Relaxed structures: Pnma TiSi(001) on C2/c Lu2SiO5(20-1)

5 cells of TiSi(001) on 2 of Lu2SiO5(20-1), with [100] along [010]; the film is strained by +1.0% and −3.9% in the plane and +0.9% along its normal. The learned potential PET-MAD placed the film on the substrate, for up to three pairs of terminations. DFT then relaxed up to 6 Å on each side of the interface, with the rest of the substrate held and the rest of the film rigid, and the same atoms of each slab alone.

The strained slab of Pnma TiSi(001) alone (50 Si and 50 Ti atoms), relaxed in r2SCAN+rVV10:
100
Lattice="6.5639 0 0 0 17.4338 0 0 0 25.6" pbc="T T F"
Si 6.338 2.911 7.18
Si 6.338 6.398 7.18
Si 6.338 9.885 7.18
Si 6.338 13.372 7.18
Si 6.338 16.858 7.18
Ti 4.611 1.168 7.309
Ti 4.611 4.655 7.309
Ti 4.611 8.141 7.309
Ti 4.611 11.628 7.309
Ti 4.611 15.115 7.309
Si 2.952 2.911 8.136
Si 2.952 6.398 8.136
Si 2.952 9.885 8.136
Si 2.952 13.372 8.136
Si 2.952 16.858 8.136
Ti 1.066 1.168 8.455
Ti 1.066 4.655 8.455
Ti 1.066 8.141 8.455
Ti 1.066 11.628 8.455
Ti 1.066 15.115 8.455
Si 3.517 1.168 9.724
Ti 5.361 2.911 9.667
Si 3.517 4.654 9.724
Ti 5.361 6.398 9.667
Si 3.517 8.141 9.724
Ti 5.361 9.884 9.667
Si 3.517 11.628 9.724
Ti 5.361 13.371 9.667
Si 3.517 15.115 9.724
Ti 5.361 16.858 9.667
Si 0.24 1.168 10.835
Si 0.24 4.654 10.835
Si 0.24 8.141 10.835
Si 0.24 11.628 10.835
Si 0.24 15.115 10.835
Ti 2.086 2.911 10.877
Ti 2.086 6.398 10.877
Ti 2.086 9.885 10.877
Ti 2.086 13.371 10.877
Ti 2.086 16.858 10.877
Ti 4.37 1.167 12.163
Ti 4.37 4.654 12.163
Ti 4.37 8.141 12.163
Ti 4.37 11.627 12.163
Ti 4.37 15.114 12.163
Si 6.207 2.911 12.276
Si 6.207 6.397 12.276
Si 6.207 9.884 12.276
Si 6.207 13.371 12.276
Si 6.207 16.858 12.276
Si 2.925 2.91 13.321
Si 2.925 6.397 13.321
Si 2.925 9.884 13.321
Si 2.925 13.37 13.321
Si 2.925 16.857 13.321
Ti 1.093 1.172 13.422
Ti 1.093 4.659 13.422
Ti 1.093 8.146 13.422
Ti 1.093 11.632 13.422
Ti 1.093 15.119 13.422
Ti 5.349 2.912 14.691
Ti 5.349 6.399 14.691
Ti 5.349 9.885 14.691
Ti 5.349 13.372 14.691
Ti 5.349 16.859 14.691
Si 3.522 1.169 14.763
Si 3.522 4.656 14.763
Si 3.522 8.143 14.763
Si 3.522 11.63 14.763
Si 3.522 15.116 14.763
Si 0.226 1.17 15.84
Si 0.226 4.657 15.84
Si 0.226 8.144 15.84
Si 0.226 11.63 15.84
Si 0.226 15.117 15.84
Ti 2.068 2.911 15.904
Ti 2.068 6.398 15.904
Ti 2.068 9.885 15.904
Ti 2.068 13.372 15.904
Ti 2.068 16.858 15.904
Ti 4.361 1.169 17.151
Ti 4.361 4.656 17.151
Ti 4.361 8.143 17.151
Ti 4.361 11.63 17.151
Ti 4.361 15.116 17.151
Si 6.202 2.915 17.422
Si 6.202 6.401 17.422
Si 6.202 9.888 17.422
Si 6.202 13.375 17.422
Si 6.202 16.862 17.422
Ti 1.297 1.17 18.248
Ti 1.297 4.657 18.248
Ti 1.297 8.144 18.248
Ti 1.297 11.631 18.248
Ti 1.297 15.118 18.248
Si 3.028 2.914 18.359
Si 3.028 6.401 18.359
Si 3.028 9.888 18.359
Si 3.028 13.375 18.359
Si 3.028 16.861 18.359
